Relaxed surfaces of Y2O3 (P-3m1)

Miller indices refer to the conventional cell with roughly a = 3.7 Å, c = 5.8 Å. A slab's termination, or an adsorbate's site, needn't be the most stable one. Unless it was free, the lattice is the bulk crystal's, which may come from another functional.

A (01-11) slab (18 O and 12 Y atoms), relaxed in r2SCAN:
30
Lattice="3.6554 0 0 -1.8277 6.6414 0 0 0 30.9596" pbc="T T F"
O 1.828 3.721 7.643
Y 0 4.739 8.298
O 0 0.111 8.638
Y 1.828 1.768 8.808
O 0 2.814 9.432
O 0 5.287 10.42
Y 1.828 6.353 11.032
O 1.828 1.506 11.246
Y 0 3.282 11.559
O 1.828 4.313 12.193
O 0 0.216 13.194
Y 1.828 1.235 13.856
O 0 3.018 14.108
Y 1.828 4.807 14.324
O 0 5.85 14.954
O 1.828 1.695 16.005
Y 0 2.737 16.636
O 1.828 4.527 16.852
Y 0 6.31 17.104
O 0 0.688 17.765
O 0 3.232 18.767
Y 1.828 4.263 19.401
O 0 6.039 19.713
Y 0 1.192 19.928
O 1.828 2.257 20.54
O 1.828 4.731 21.527
Y 0 5.777 22.151
O 0 0.792 22.322
Y 1.828 2.805 22.662
O 0 3.823 23.317

A (0001) slab (12 O and 8 Y atoms), relaxed in r2SCAN with the first 6 atoms held:
20
Lattice="3.6554 0 0 -1.8277 3.1657 0 0 0 36.9388" pbc="T T F"
O 0 0 15.55
Y 0 2.11 17.005
O 1.828 1.055 17.612
O 0 2.11 19.327
Y 1.828 1.055 19.933
O 0 0 21.389
O 0 2.11 7.606
Y 1.828 1.055 8.244
O 0 0 9.709
Y 0 2.11 11.161
O 1.828 1.055 11.771
O 0 2.11 13.484
Y 1.828 1.055 14.094
Y 0 2.11 22.845
O 1.828 1.055 23.454
O 0 2.11 25.168
Y 1.828 1.055 25.778
O 0 0 27.229
Y 0 2.11 28.695
O 1.828 1.055 29.333
